Relaxed structures from a DFT study of the aqueous cleavage of the Ga-As bond of Ga(OH)2(H2O)-AsH2 (a cluster model of GaAs) by acid hydrolysis with H3O⁺; 4 further explicit waters, hydrolysis

They can include metastable forms and fragments. Learned potentials proposed many of the starting structures.

The reactants' complex (1 As, 1 Ga, 17 H and 8 O atoms, charge +1, singlet), relaxed in B3LYP-D4 in a continuum of water:
27
pbc="F F F"
O -1.812 -1.41 0.758
Ga -1.375 0.292 0.164
O -0.279 -0.047 -1.44
O 1.43 2.746 0.521
As -2.817 2.174 -0.29
O 1.638 -1.184 2.179
O 1.432 -2.015 -1.321
O 0.229 -3.083 0.851
O 0.022 0.741 1.452
O 0.874 2.271 -2.158
H -2.672 -1.706 0.425
H 0.397 -0.802 -1.408
H 1.088 3.612 0.793
H 1.258 2.688 -0.447
H -3.572 1.999 1.025
H -3.805 1.302 -1.061
H 1.199 -1.99 1.806
H 0.183 0.772 -1.77
H 1.641 -1.311 3.14
H 1.392 -2.578 -2.11
H 1.056 -2.56 -0.586
H -0.625 -2.561 0.821
H 0.005 -3.991 1.102
H 0.648 0.001 1.743
H 0.582 1.525 1.15
H 1.64 2.239 -2.754
H 0.244 2.876 -2.584

The products' complex (1 As, 1 Ga, 17 H and 8 O atoms, charge +1, singlet), relaxed in B3LYP-D4 in a continuum of water:
27
pbc="F F F"
O 1.758 -1.992 1.805
Ga 1.135 -1.118 0.34
O 1.797 -1.549 -1.308
O -0.771 -1.253 0.155
As -0.048 0.874 3.595
O -1.998 1.022 0.428
O 0.002 1.973 -1.256
O 0.393 -0.038 -3.026
O 1.395 0.797 0.591
O -1.503 -1.862 -2.262
H 1.378 -1.623 2.618
H 2.765 -1.593 -1.326
H -1.266 -0.384 0.341
H -1.083 -1.545 -0.769
H -0.209 -0.568 4.054
H -1.534 1.188 3.687
H -1.865 1.394 1.314
H -1.403 1.538 -0.161
H 0.273 1.408 4.982
H 0.128 1.343 -2.015
H 0.235 2.856 -1.58
H 1.047 -0.577 -2.502
H 0.775 0.081 -3.908
H 0.902 1.352 -0.104
H 1.067 1.079 1.48
H -0.944 -1.196 -2.731
H -2.421 -1.606 -2.442

An intermediate (1 As, 1 Ga, 17 H and 8 O atoms, charge +1, singlet), relaxed in B3LYP-D4 in a continuum of water:
27
pbc="F F F"
O 0.164 -2.287 2.317
Ga 0.401 -1.066 0.961
O 1.913 -0.063 0.545
O -1.164 -0.703 -0.15
As 1.027 -2.959 -0.895
O -2.805 1.2 0.627
O -0.535 2.705 0.957
O 1.118 1.922 -1.039
O -0.134 0.425 2.277
O -0.427 0.204 -2.491
H 0.297 -3.195 2.007
H 2.57 -0.591 0.068
H -1.813 -0.002 0.18
H -0.911 -0.423 -1.089
H 0.119 -4.152 -1.061
H 2.341 -3.689 -0.764
H -3.399 1.467 -0.092
H -2.143 1.924 0.708
H 1.137 -2.548 -2.343
H 0.084 2.591 0.19
H -0.336 3.567 1.354
H 1.525 1.207 -0.466
H 1.85 2.464 -1.367
H -0.267 1.324 1.859
H -0.942 0.236 2.781
H 0.134 -0.442 -2.947
H 0.196 0.881 -2.127

A reactant or product on its own (11 H and 5 O atoms, charge +1, singlet), relaxed in B3LYP-D4 in a continuum of water:
16
pbc="F F F"
O 0.027 1.599 1.195
O 2.283 0.591 -2.238
O -0.851 -1.663 -0.394
O -0.972 -0.77 2.227
O -0.08 0.648 -1.178
H -0.575 2.34 1.366
H -0.352 0.828 1.682
H 2.25 0.586 -3.209
H 2.787 -0.205 -2.001
H -0.966 -1.465 0.567
H -1.727 -1.932 -0.713
H -1.851 -0.737 2.64
H -0.411 -1.232 2.872
H -0.013 1.118 -0.264
H 0.848 0.602 -1.595
H -0.397 -0.307 -0.958
